Relaxed structures from a DFT study of Cu substituting for Al at the Σ5 (310)[001] symmetric tilt grain boundary in CsCl-type RuAl

They can include metastable forms and reference structures, such as a clean host or a free molecule. Learned potentials proposed many of the starting structures, and made any amorphous part.

A periodic cell (Al77CuRu78), relaxed in r2SCAN with the first 24 atoms held:
156
Lattice="8.9491 0 0 0 9.4332 0 0 0 25.0331" pbc="T T T"
Ru 1.492 8.683 0.612
Ru 4.475 8.683 0.612
Ru 7.458 8.683 0.612
Al 0 4.099 0.861
Al 2.983 4.099 0.861
Al 5.966 4.099 0.861
Ru 1.492 5.923 1.692
Ru 4.475 5.923 1.692
Ru 7.458 5.923 1.692
Al 0 0.98 1.961
Al 2.983 0.98 1.961
Al 5.966 0.98 1.961
Al 0 8.631 23.527
Al 2.983 8.631 23.527
Al 5.966 8.631 23.527
Ru 1.492 3.82 23.87
Ru 4.475 3.82 23.87
Ru 7.458 3.82 23.87
Al 0 1.786 24.472
Al 2.983 1.786 24.472
Al 5.966 1.786 24.472
Ru 0 6.539 24.729
Ru 2.983 6.539 24.729
Ru 5.966 6.539 24.729
Ru 1.491 2.959 2.546
Ru 4.475 2.958 2.541
Ru 7.458 2.959 2.546
Al 0 7.751 2.632
Al 2.983 7.752 2.629
Al 5.967 7.752 2.629
Al 0 4.808 3.623
Al 2.983 4.807 3.619
Al 5.967 4.807 3.62
Ru 1.491 0.102 3.688
Ru 4.475 0.099 3.688
Ru 7.458 0.102 3.688
Al 0.001 2.031 4.539
Al 2.986 2.03 4.535
Al 5.965 2.03 4.536
Ru 1.495 6.718 4.485
Ru 4.474 6.719 4.484
Ru 7.454 6.717 4.486
Ru 1.498 3.866 5.491
Ru 4.475 3.874 5.487
Ru 7.453 3.866 5.492
Al 0 8.545 5.557
Al 2.977 8.548 5.555
Al 5.973 8.548 5.555
Ru 1.496 1.036 6.427
Ru 4.476 1.04 6.425
Ru 7.456 1.036 6.427
Al 0.002 5.792 6.351
Al 2.986 5.803 6.366
Al 5.965 5.803 6.365
Al 0.002 2.888 7.385
Al 2.984 2.884 7.388
Al 5.968 2.884 7.388
Ru 1.471 7.608 7.449
Ru 4.476 7.627 7.403
Ru 7.48 7.607 7.449
Ru 1.495 4.838 8.218
Ru 4.477 4.816 8.229
Ru 7.459 4.837 8.218
Al 0.002 0.137 8.298
Al 2.99 0.119 8.298
Al 5.964 0.119 8.297
Cu 0.002 6.574 9.339
Al 2.994 6.605 9.302
Al 5.958 6.605 9.302
Ru 1.493 1.996 9.353
Ru 4.477 1.989 9.352
Ru 7.462 1.996 9.353
Al 0.002 3.981 9.996
Al 2.98 3.95 10.001
Al 5.974 3.95 10.002
Ru 1.496 8.483 10.155
Ru 4.477 8.49 10.188
Ru 7.459 8.482 10.155
Al 0.003 0.799 11.013
Al 2.98 0.807 11.013
Al 5.976 0.807 11.013
Ru 4.477 5.613 11.341
Ru 1.504 5.598 11.362
Ru 7.449 5.598 11.363
Al 0.002 7.623 11.91
Al 2.975 7.654 11.948
Al 5.979 7.653 11.948
Ru 0 2.909 12.194
Ru 2.983 2.91 12.206
Ru 5.967 2.91 12.206
Ru 1.492 0.769 13.135
Ru 4.478 0.752 13.129
Ru 7.463 0.77 13.135
Al 0.002 5.348 13.383
Al 2.994 5.35 13.385
Al 5.959 5.35 13.385
Ru 1.495 3.522 14.206
Ru 4.476 3.517 14.211
Ru 7.457 3.522 14.206
Al 0.002 8.456 14.457
Al 2.985 8.458 14.473
Al 5.969 8.457 14.473
Al 0.002 1.692 15.143
Al 2.984 1.688 15.146
Al 5.969 1.688 15.146
Ru 1.494 6.482 15.066
Ru 4.477 6.483 15.074
Ru 7.46 6.482 15.066
Al 0.002 4.629 16.138
Al 2.985 4.629 16.139
Al 5.968 4.629 16.139
Ru 1.491 9.335 16.197
Ru 4.477 9.335 16.202
Ru 7.463 9.335 16.197
Ru 1.493 2.72 17.001
Ru 4.477 2.72 17.002
Ru 7.46 2.721 17.001
Al 0.002 7.408 17.054
Al 2.983 7.408 17.056
Al 5.969 7.408 17.056
Ru 1.493 5.563 18.007
Ru 4.476 5.564 18.008
Ru 7.46 5.563 18.007
Al 0.002 0.883 18.062
Al 2.983 0.883 18.062
Al 5.969 0.883 18.062
Al 0.001 3.641 18.886
Al 2.984 3.641 18.886
Al 5.967 3.641 18.886
Ru 1.492 8.394 18.946
Ru 4.475 8.395 18.947
Ru 7.459 8.394 18.946
Ru 1.492 1.811 19.924
Ru 4.475 1.811 19.925
Ru 7.458 1.811 19.925
Al 0.001 6.545 19.908
Al 2.984 6.545 19.908
Al 5.967 6.545 19.908
Ru 1.492 4.61 20.758
Ru 4.475 4.609 20.759
Ru 7.458 4.61 20.758
Al 0.001 9.321 20.817
Al 2.983 9.321 20.817
Al 5.967 9.32 20.817
Al 0.001 2.827 21.816
Al 2.983 2.827 21.816
Al 5.966 2.827 21.816
Ru 4.475 7.45 21.867
Ru 1.492 7.45 21.867
Ru 7.458 7.45 21.867
Al 0 5.488 22.531
Al 2.983 5.488 22.531
Al 5.966 5.488 22.531
Ru 1.492 0.954 22.699
Ru 4.475 0.954 22.699
Ru 7.458 0.954 22.699

A slab (Al77CuRu78, net moment 4.1 μB), relaxed in r2SCAN with the first 24 atoms held:
156
Lattice="8.9491 0 0 0 9.4332 0 0 0 37.64" pbc="T T F"
Al 0.002 8.624 17.707
Al 2.985 8.624 17.707
Al 5.968 8.624 17.707
Ru 1.493 3.805 18.046
Ru 4.476 3.805 18.046
Ru 7.459 3.805 18.046
Al 0.002 1.776 18.647
Al 2.985 1.776 18.647
Al 5.968 1.776 18.647
Ru 0.002 6.536 18.913
Ru 2.985 6.536 18.913
Ru 5.968 6.536 18.913
Ru 1.493 8.679 19.827
Ru 4.476 8.679 19.827
Ru 7.459 8.679 19.827
Al 0.002 4.094 20.071
Al 2.985 4.094 20.071
Al 5.968 4.094 20.071
Ru 1.493 5.921 20.908
Ru 4.476 5.921 20.908
Ru 7.459 5.921 20.908
Al 0.002 0.979 21.171
Al 2.985 0.979 21.171
Al 5.968 0.979 21.171
Ru 0.003 2.741 6.528
Ru 2.967 2.749 6.511
Ru 5.988 2.75 6.51
Ru 1.493 0.953 7.508
Ru 4.479 0.958 7.492
Ru 7.464 0.953 7.507
Cu 0.002 5.448 7.463
Al 2.918 5.391 7.59
Al 6.035 5.392 7.591
Ru 1.449 3.567 8.393
Ru 4.478 3.578 8.381
Ru 7.504 3.567 8.393
Al 0.002 8.37 8.41
Al 2.974 8.387 8.432
Al 5.981 8.386 8.432
Ru 4.477 6.48 9.215
Ru 1.471 6.471 9.278
Ru 7.484 6.471 9.279
Al 0.002 1.694 9.449
Al 2.988 1.716 9.431
Al 5.966 1.716 9.432
Al 0.002 4.632 10.342
Al 2.991 4.64 10.337
Al 5.963 4.641 10.336
Ru 1.497 9.273 10.316
Ru 4.477 9.279 10.309
Ru 7.458 9.273 10.316
Ru 1.497 2.727 11.22
Ru 4.477 2.73 11.219
Ru 7.457 2.727 11.22
Al 0.003 7.41 11.236
Al 2.99 7.402 11.212
Al 5.963 7.401 11.212
Al 0.002 0.841 12.196
Al 2.988 0.84 12.193
Al 5.966 0.84 12.194
Ru 1.497 5.556 12.2
Ru 4.476 5.556 12.2
Ru 7.456 5.555 12.2
Al 0.002 3.636 13.098
Al 2.986 3.637 13.099
Al 5.967 3.637 13.099
Ru 1.496 8.382 13.122
Ru 4.477 8.378 13.116
Ru 7.457 8.382 13.122
Ru 1.495 1.784 14.082
Ru 4.476 1.784 14.084
Ru 7.458 1.783 14.083
Al 0.002 6.535 14.091
Al 2.985 6.535 14.093
Al 5.968 6.535 14.093
Ru 1.493 4.603 14.952
Ru 4.476 4.602 14.954
Ru 7.459 4.602 14.952
Al 0.002 9.307 14.994
Al 2.987 9.307 14.995
Al 5.966 9.307 14.995
Al 0.002 2.809 15.981
Al 2.985 2.809 15.983
Al 5.968 2.809 15.982
Ru 1.493 7.439 16.049
Ru 4.476 7.439 16.049
Ru 7.459 7.439 16.049
Al 0.001 5.479 16.72
Al 2.984 5.479 16.72
Al 5.968 5.479 16.72
Ru 1.493 0.943 16.872
Ru 4.476 0.943 16.873
Ru 7.46 0.943 16.872
Ru 1.493 2.96 21.758
Ru 4.476 2.96 21.758
Ru 7.46 2.96 21.758
Al 0.001 7.744 21.859
Al 2.984 7.744 21.859
Al 5.968 7.744 21.859
Al 0.002 4.818 22.831
Al 2.985 4.818 22.831
Al 5.968 4.818 22.831
Ru 1.493 0.104 22.896
Ru 4.476 0.104 22.896
Ru 7.459 0.104 22.896
Ru 1.493 6.716 23.721
Ru 4.476 6.716 23.721
Ru 7.459 6.716 23.721
Al 0.002 2.025 23.754
Al 2.985 2.025 23.753
Al 5.968 2.025 23.753
Ru 1.494 3.872 24.693
Ru 4.477 3.872 24.693
Ru 7.46 3.872 24.693
Al 0.002 8.561 24.754
Al 2.985 8.561 24.753
Al 5.968 8.561 24.753
Al 0.003 5.782 25.607
Al 2.986 5.782 25.607
Al 5.969 5.782 25.607
Ru 1.494 1.042 25.653
Ru 4.477 1.042 25.653
Ru 7.46 1.042 25.653
Al 0.003 2.914 26.589
Al 2.986 2.914 26.589
Al 5.969 2.914 26.589
Ru 1.494 7.639 26.611
Ru 4.477 7.639 26.611
Ru 7.46 7.639 26.611
Al 0.004 0.091 27.541
Al 2.987 0.091 27.541
Al 5.97 0.091 27.541
Ru 1.495 4.809 27.464
Ru 4.478 4.809 27.464
Ru 7.461 4.809 27.464
Ru 1.496 2.013 28.548
Ru 4.479 2.013 28.547
Ru 7.462 2.013 28.548
Al 0.003 6.653 28.464
Al 2.986 6.653 28.464
Al 5.969 6.653 28.464
Al 0.004 3.894 29.334
Al 2.987 3.894 29.334
Al 5.97 3.894 29.334
Ru 1.496 8.554 29.495
Ru 4.479 8.554 29.495
Ru 7.462 8.554 29.495
Al 0.003 0.944 30.169
Al 2.986 0.944 30.169
Al 5.969 0.944 30.169
Ru 1.496 5.667 30.341
Ru 4.479 5.667 30.341
Ru 7.462 5.667 30.341
Al 0.003 7.441 31.14
Al 2.986 7.441 31.14
Al 5.969 7.44 31.14

A slab (Al77CuRu78, net moment 4.2 μB), relaxed in r2SCAN with the first 24 atoms held:
156
Lattice="8.9491 0 0 0 9.4332 0 0 0 37.64" pbc="T T F"
Al 0.002 8.624 17.707
Al 2.985 8.624 17.707
Al 5.968 8.624 17.707
Ru 1.493 3.805 18.046
Ru 4.476 3.805 18.046
Ru 7.459 3.805 18.046
Al 0.002 1.776 18.647
Al 2.985 1.776 18.647
Al 5.968 1.776 18.647
Ru 0.002 6.536 18.913
Ru 2.985 6.536 18.913
Ru 5.968 6.536 18.913
Ru 1.493 8.679 19.827
Ru 4.476 8.679 19.827
Ru 7.459 8.679 19.827
Al 0.002 4.094 20.071
Al 2.985 4.094 20.071
Al 5.968 4.094 20.071
Ru 1.493 5.921 20.908
Ru 4.476 5.921 20.908
Ru 7.459 5.921 20.908
Al 0.002 0.979 21.171
Al 2.985 0.979 21.171
Al 5.968 0.979 21.171
Ru 0.006 2.754 6.495
Ru 2.985 2.754 6.495
Ru 5.97 2.753 6.496
Ru 1.496 0.964 7.484
Ru 4.477 0.965 7.483
Ru 7.463 0.965 7.483
Al 0.003 5.383 7.597
Al 2.986 5.384 7.597
Al 5.969 5.382 7.597
Ru 1.494 3.552 8.398
Ru 4.476 3.551 8.397
Ru 7.461 3.551 8.396
Al 0.003 8.407 8.424
Al 2.986 8.407 8.424
Al 5.969 8.408 8.424
Ru 1.495 6.485 9.229
Ru 4.478 6.485 9.228
Ru 7.461 6.485 9.228
Al 0.003 1.7 9.444
Al 2.986 1.7 9.444
Al 5.969 1.701 9.442
Al 0.002 4.644 10.338
Al 2.986 4.644 10.338
Al 5.969 4.644 10.338
Ru 1.495 9.274 10.315
Ru 4.478 9.275 10.314
Ru 7.46 9.275 10.314
Ru 1.494 2.732 11.224
Ru 4.477 2.732 11.223
Ru 7.46 2.732 11.223
Al 0.002 7.4 11.211
Al 2.986 7.4 11.211
Al 5.969 7.4 11.211
Al 0.002 0.842 12.195
Al 2.986 0.842 12.195
Al 5.969 0.842 12.195
Ru 1.494 5.555 12.201
Ru 4.477 5.555 12.201
Ru 7.46 5.555 12.201
Al 0.002 3.637 13.101
Al 2.985 3.637 13.101
Al 5.968 3.637 13.101
Ru 1.494 8.379 13.116
Ru 4.477 8.379 13.116
Ru 7.46 8.379 13.116
Ru 1.494 1.782 14.086
Ru 4.476 1.782 14.085
Ru 7.459 1.782 14.085
Al 0.002 6.535 14.093
Al 2.985 6.535 14.093
Al 5.968 6.535 14.093
Ru 1.493 4.601 14.955
Ru 4.476 4.601 14.955
Ru 7.459 4.601 14.955
Al 0.002 9.305 14.993
Al 2.985 9.305 14.993
Al 5.968 9.305 14.993
Al 0.002 2.809 15.983
Al 2.985 2.809 15.983
Al 5.968 2.809 15.983
Ru 1.493 7.439 16.048
Ru 4.476 7.439 16.049
Ru 7.459 7.439 16.048
Al 0.002 5.479 16.721
Al 2.985 5.479 16.721
Al 5.968 5.479 16.721
Ru 1.494 0.942 16.872
Ru 4.476 0.942 16.873
Ru 7.46 0.942 16.872
Ru 1.493 2.961 21.757
Ru 4.476 2.96 21.759
Ru 7.459 2.961 21.757
Al 0.001 7.743 21.86
Al 2.985 7.744 21.859
Al 5.967 7.744 21.859
Al 0.002 4.818 22.836
Al 2.985 4.816 22.835
Al 5.967 4.816 22.835
Ru 1.493 0.105 22.894
Ru 4.476 0.106 22.893
Ru 7.459 0.105 22.894
Ru 1.495 6.717 23.722
Ru 4.476 6.713 23.721
Ru 7.456 6.716 23.723
Al 0.002 2.026 23.755
Al 2.985 2.026 23.755
Al 5.968 2.025 23.755
Ru 1.496 3.871 24.7
Ru 4.476 3.869 24.699
Ru 7.457 3.871 24.7
Al 0.001 8.562 24.749
Al 2.99 8.565 24.746
Al 5.963 8.565 24.746
Al 0.003 5.781 25.602
Al 2.992 5.776 25.613
Al 5.961 5.776 25.613
Ru 1.496 1.04 25.651
Ru 4.477 1.043 25.656
Ru 7.458 1.041 25.651
Al 0.003 2.908 26.588
Al 2.99 2.909 26.603
Al 5.965 2.909 26.602
Ru 1.504 7.642 26.599
Ru 4.477 7.64 26.607
Ru 7.449 7.643 26.599
Al 0.004 0.087 27.531
Al 2.999 0.098 27.541
Al 5.956 0.098 27.541
Ru 1.494 4.805 27.468
Ru 4.478 4.797 27.491
Ru 7.461 4.806 27.468
Al 0.003 6.673 28.415
Ru 1.492 1.995 28.548
Ru 7.464 1.994 28.547
Al 2.997 6.644 28.455
Al 5.958 6.644 28.455
Ru 4.478 2.029 28.584
Al 0.003 3.871 29.31
Al 2.952 3.908 29.373
Al 6.004 3.907 29.372
Ru 1.501 8.522 29.46
Ru 4.478 8.537 29.499
Ru 7.456 8.522 29.457
Al 0.002 0.892 30.184
Al 2.977 0.918 30.166
Al 5.979 0.918 30.166
Ru 1.415 5.728 30.297
Ru 7.541 5.726 30.298
Ru 4.479 5.69 30.361
Al 2.94 7.454 31.163
Al 6.018 7.455 31.161
Cu 0.002 7.645 31.268

A slab (Al77CuRu78, net moment 4.2 μB), relaxed in r2SCAN with the first 24 atoms held:
156
Lattice="8.9491 0 0 0 9.4332 0 0 0 37.64" pbc="T T F"
Al 0.002 8.624 17.707
Al 2.985 8.624 17.707
Al 5.968 8.624 17.707
Ru 1.493 3.805 18.046
Ru 4.476 3.805 18.046
Ru 7.459 3.805 18.046
Al 0.002 1.776 18.647
Al 2.985 1.776 18.647
Al 5.968 1.776 18.647
Ru 0.002 6.536 18.913
Ru 2.985 6.536 18.913
Ru 5.968 6.536 18.913
Ru 1.493 8.679 19.827
Ru 4.476 8.679 19.827
Ru 7.459 8.679 19.827
Al 0.002 4.094 20.071
Al 2.985 4.094 20.071
Al 5.968 4.094 20.071
Ru 1.493 5.921 20.908
Ru 4.476 5.921 20.908
Ru 7.459 5.921 20.908
Al 0.002 0.979 21.171
Al 2.985 0.979 21.171
Al 5.968 0.979 21.171
Ru 2.988 2.753 6.497
Ru 5.972 2.754 6.496
Ru 8.948 2.754 6.497
Ru 1.493 0.966 7.483
Ru 4.481 0.965 7.484
Ru 7.46 0.964 7.485
Al 0.001 5.383 7.597
Al 2.985 5.382 7.597
Al 5.968 5.384 7.597
Ru 1.492 3.551 8.397
Ru 4.478 3.552 8.398
Ru 7.459 3.552 8.399
Al 0.002 8.408 8.425
Al 2.985 8.409 8.424
Al 5.968 8.407 8.425
Ru 1.494 6.485 9.228
Ru 4.477 6.485 9.229
Ru 7.46 6.485 9.229
Al 0.002 1.7 9.444
Al 2.985 1.701 9.442
Al 5.968 1.7 9.445
Al 0.002 4.644 10.339
Al 2.985 4.644 10.338
Al 5.968 4.644 10.339
Ru 1.494 9.275 10.315
Ru 4.477 9.275 10.315
Ru 7.46 9.274 10.316
Ru 1.493 2.732 11.223
Ru 4.476 2.732 11.223
Ru 7.459 2.733 11.224
Al 0.002 7.4 11.212
Al 2.985 7.4 11.212
Al 5.968 7.4 11.212
Al 0.002 0.842 12.195
Al 2.985 0.842 12.195
Al 5.968 0.842 12.195
Ru 1.493 5.556 12.201
Ru 4.476 5.556 12.201
Ru 7.459 5.556 12.201
Al 0.002 3.637 13.101
Al 2.984 3.637 13.101
Al 5.967 3.637 13.101
Ru 1.493 8.379 13.116
Ru 4.476 8.379 13.116
Ru 7.459 8.379 13.116
Ru 1.493 1.782 14.086
Ru 4.476 1.782 14.086
Ru 7.459 1.782 14.086
Al 0.002 6.535 14.093
Al 2.984 6.535 14.093
Al 5.967 6.535 14.093
Ru 1.493 4.602 14.955
Ru 4.476 4.602 14.955
Ru 7.459 4.602 14.955
Al 0.002 9.305 14.993
Al 2.985 9.305 14.993
Al 5.968 9.305 14.993
Al 0.002 2.809 15.983
Al 2.985 2.809 15.984
Al 5.968 2.809 15.984
Ru 1.493 7.44 16.049
Ru 4.476 7.44 16.048
Ru 7.459 7.44 16.049
Al 0.001 5.479 16.721
Al 2.984 5.479 16.721
Al 5.967 5.479 16.721
Ru 1.494 0.942 16.872
Ru 4.476 0.942 16.872
Ru 7.459 0.942 16.872
Ru 1.493 2.959 21.758
Ru 4.476 2.96 21.757
Ru 7.46 2.959 21.759
Al 0.001 7.743 21.863
Al 2.984 7.744 21.86
Al 5.968 7.744 21.86
Al 0.002 4.82 22.831
Al 2.986 4.818 22.831
Al 5.966 4.818 22.831
Ru 1.494 0.106 22.898
Ru 4.476 0.104 22.897
Ru 7.458 0.105 22.898
Ru 1.496 6.715 23.724
Ru 4.476 6.717 23.723
Ru 7.456 6.715 23.725
Al 0.001 2.025 23.754
Al 2.984 2.025 23.753
Al 5.969 2.025 23.753
Ru 1.495 3.873 24.691
Ru 4.476 3.869 24.693
Ru 7.458 3.874 24.691
Al 0.002 8.56 24.75
Al 2.983 8.562 24.754
Al 5.969 8.563 24.754
Al 0.003 5.782 25.606
Al 2.988 5.777 25.61
Al 5.966 5.777 25.611
Ru 1.494 1.044 25.654
Ru 4.477 1.044 25.652
Ru 7.459 1.044 25.655
Al 0.003 2.921 26.575
Al 2.989 2.915 26.592
Al 5.964 2.915 26.592
Ru 1.496 7.636 26.611
Ru 4.477 7.638 26.609
Ru 7.458 7.636 26.611
Al 0.003 0.091 27.544
Al 2.996 0.095 27.535
Al 5.96 0.094 27.535
Ru 1.492 4.805 27.467
Ru 4.477 4.805 27.475
Ru 7.463 4.805 27.467
Ru 1.476 1.993 28.515
Ru 7.481 1.992 28.512
Al 0.002 6.647 28.453
Al 2.993 6.652 28.463
Al 5.962 6.652 28.463
Ru 4.478 2.012 28.567
Al 2.967 3.882 29.336
Al 5.989 3.881 29.337
Al 0.002 3.852 29.355
Ru 1.486 8.557 29.445
Ru 7.471 8.558 29.447
Ru 4.478 8.573 29.496
Al 2.927 0.95 30.182
Al 6.028 0.951 30.181
Cu 0.004 0.984 30.327
Ru 1.475 5.674 30.33
Ru 4.479 5.668 30.338
Ru 7.481 5.675 30.331
Al 0.004 7.51 31.119
Al 2.971 7.454 31.109
Al 5.985 7.455 31.109

A slab (Al77CuRu78, net moment 1.2 μB), relaxed in r2SCAN with the first 24 atoms held:
156
Lattice="8.9491 0 0 0 9.4332 0 0 0 37.64" pbc="T T F"
Al 0.002 8.624 17.707
Al 2.985 8.624 17.707
Al 5.968 8.624 17.707
Ru 1.493 3.805 18.046
Ru 4.476 3.805 18.046
Ru 7.459 3.805 18.046
Al 0.002 1.776 18.647
Al 2.985 1.776 18.647
Al 5.968 1.776 18.647
Ru 0.002 6.536 18.913
Ru 2.985 6.536 18.913
Ru 5.968 6.536 18.913
Ru 1.493 8.679 19.827
Ru 4.476 8.679 19.827
Ru 7.459 8.679 19.827
Al 0.002 4.094 20.071
Al 2.985 4.094 20.071
Al 5.968 4.094 20.071
Ru 1.493 5.921 20.908
Ru 4.476 5.921 20.908
Ru 7.459 5.921 20.908
Al 0.002 0.979 21.171
Al 2.985 0.979 21.171
Al 5.968 0.979 21.171
Ru 2.966 2.74 6.495
Ru 6.015 2.731 6.51
Ru 8.928 2.724 6.528
Ru 1.498 0.938 7.511
Ru 4.471 0.942 7.499
Ru 7.465 0.93 7.499
Cu 0.01 5.456 7.466
Al 2.92 5.401 7.605
Al 6.022 5.409 7.599
Ru 1.455 3.569 8.382
Ru 4.476 3.579 8.371
Ru 7.494 3.579 8.379
Al 0.008 8.366 8.423
Al 2.974 8.386 8.438
Al 5.975 8.382 8.445
Ru 4.474 6.482 9.226
Ru 1.472 6.473 9.286
Ru 7.484 6.471 9.28
Al 0.003 1.696 9.44
Al 2.988 1.717 9.428
Al 5.964 1.714 9.423
Al 0.004 4.629 10.338
Al 2.99 4.636 10.335
Al 5.961 4.638 10.334
Ru 1.497 9.275 10.321
Ru 4.476 9.28 10.316
Ru 7.458 9.276 10.317
Ru 1.496 2.727 11.217
Ru 4.477 2.731 11.216
Ru 7.456 2.727 11.213
Al 0.001 7.412 11.239
Al 2.99 7.404 11.219
Al 5.965 7.403 11.216
Al 0.001 0.843 12.195
Al 2.987 0.842 12.196
Al 5.967 0.841 12.194
Ru 1.496 5.555 12.199
Ru 4.476 5.555 12.2
Ru 7.456 5.555 12.198
Al 0.001 3.636 13.095
Al 2.985 3.637 13.097
Al 5.968 3.637 13.096
Ru 1.495 8.384 13.124
Ru 4.477 8.379 13.118
Ru 7.457 8.383 13.123
Ru 1.494 1.785 14.082
Ru 4.476 1.785 14.084
Ru 7.458 1.785 14.082
Al 0.001 6.535 14.091
Al 2.985 6.535 14.093
Al 5.968 6.535 14.092
Ru 1.493 4.603 14.951
Ru 4.476 4.602 14.953
Ru 7.459 4.603 14.951
Al 0.001 9.309 14.995
Al 2.987 9.309 14.995
Al 5.966 9.309 14.995
Al 0.002 2.809 15.981
Al 2.985 2.809 15.982
Al 5.968 2.809 15.982
Ru 1.492 7.439 16.049
Ru 4.476 7.44 16.049
Ru 7.459 7.439 16.049
Al 0.001 5.479 16.72
Al 2.984 5.479 16.72
Al 5.968 5.479 16.72
Ru 1.493 0.943 16.872
Ru 4.476 0.943 16.873
Ru 7.46 0.943 16.873
Ru 1.493 2.96 21.759
Ru 4.476 2.96 21.758
Ru 7.46 2.96 21.759
Al 0.002 7.744 21.859
Al 2.984 7.744 21.859
Al 5.968 7.744 21.859
Al 0.002 4.818 22.831
Al 2.985 4.818 22.831
Al 5.968 4.818 22.831
Ru 1.493 0.104 22.896
Ru 4.476 0.104 22.896
Ru 7.459 0.104 22.896
Ru 1.493 6.716 23.721
Ru 4.476 6.716 23.721
Ru 7.459 6.716 23.721
Al 0.002 2.025 23.754
Al 2.985 2.025 23.753
Al 5.968 2.025 23.754
Ru 1.494 3.872 24.693
Ru 4.477 3.872 24.693
Ru 7.46 3.872 24.693
Al 0.002 8.562 24.754
Al 2.985 8.562 24.754
Al 5.968 8.562 24.754
Al 0.003 5.782 25.607
Al 2.986 5.782 25.607
Al 5.969 5.782 25.607
Ru 1.494 1.042 25.653
Ru 4.477 1.042 25.653
Ru 7.46 1.042 25.653
Al 0.003 2.914 26.589
Al 2.986 2.914 26.589
Al 5.969 2.914 26.589
Ru 1.494 7.64 26.612
Ru 4.477 7.64 26.612
Ru 7.46 7.64 26.612
Al 0.004 0.091 27.541
Al 2.987 0.091 27.541
Al 5.97 0.091 27.541
Ru 1.495 4.81 27.464
Ru 4.478 4.81 27.464
Ru 7.461 4.81 27.464
Ru 1.496 2.013 28.548
Ru 4.479 2.013 28.548
Ru 7.462 2.013 28.548
Al 0.003 6.653 28.464
Al 2.986 6.653 28.464
Al 5.969 6.653 28.464
Al 0.004 3.894 29.334
Al 2.987 3.894 29.334
Al 5.97 3.894 29.334
Ru 1.496 8.554 29.495
Ru 4.479 8.554 29.495
Ru 7.462 8.554 29.495
Al 0.003 0.944 30.169
Al 2.986 0.944 30.169
Al 5.969 0.944 30.169
Ru 1.496 5.668 30.341
Ru 4.479 5.668 30.341
Ru 7.462 5.668 30.341
Al 0.003 7.441 31.14
Al 2.986 7.441 31.14
Al 5.969 7.441 31.14
